Relaxed crystal structures

MnPtSi (Pnma), relaxed in r2SCAN:
{"group": "Pnma", "cell": {"a": 6.271, "b": 3.807, "c": 7.281}, "sites": [["Mn", "4c", 0.0271, 0.25, 0.6679], ["Pt", "4c", 0.1558, 0.25, 0.0667], ["Si", "4c", 0.763, 0.25, 0.1239]]}

MnPtSi (Pnma), no spin, relaxed in r2SCAN:
{"group": "Pnma", "cell": {"a": 5.195, "b": 3.873, "c": 7.501}, "sites": [["Mn", "4c", 0.029, 0.25, 0.713], ["Pt", "4c", 0.1756, 0.25, 0.0629], ["Si", "4c", 0.6928, 0.25, 0.1131]]}

V6PtSi (Pm-3), relaxed in r2SCAN:
{"group": "Pm-3", "cell": {"a": 4.734}, "sites": [["Pt", "1a", 0, 0, 0], ["Si", "1b", 0.5, 0.5, 0.5], ["V", "6f", 0.2535, 0, 0.5]]}

Pt5ZnSi (P4/mmm), relaxed in r2SCAN:
{"group": "P4/mmm", "cell": {"a": 3.89, "c": 7.012}, "sites": [["Pt", "1a", 0, 0, 0], ["Zn", "1c", 0.5, 0.5, 0], ["Pt", "4i", 0, 0.5, 0.2891], ["Si", "1b", 0, 0, 0.5]]}

Pt7ZnSi (Amm2), relaxed in r2SCAN:
{"group": "Amm2", "cell": {"a": 3.894, "b": 3.923, "c": 17.86}, "sites": [["Si", "2a", 0, 0, 0], ["Pt", "2a", 0, 0, 0.5819], ["Pt", "2b", 0.5, 0, 0.0818], ["Pt", "2a", 0, 0, 0.1947], ["Zn", "2b", 0.5, 0, 0.6918], ["Pt", "2a", 0, 0, 0.8012], ["Pt", "2b", 0.5, 0, 0.3022], ["Pt", "2a", 0, 0, 0.4177], ["Pt", "2b", 0.5, 0, 0.9189]]}

Cr6PtSi (Pm-3), relaxed in r2SCAN:
{"group": "Pm-3", "cell": {"a": 4.774}, "sites": [["Pt", "1a", 0, 0, 0], ["Si", "1b", 0.5, 0.5, 0.5], ["Cr", "6f", 0.2591, 0, 0.5]]}
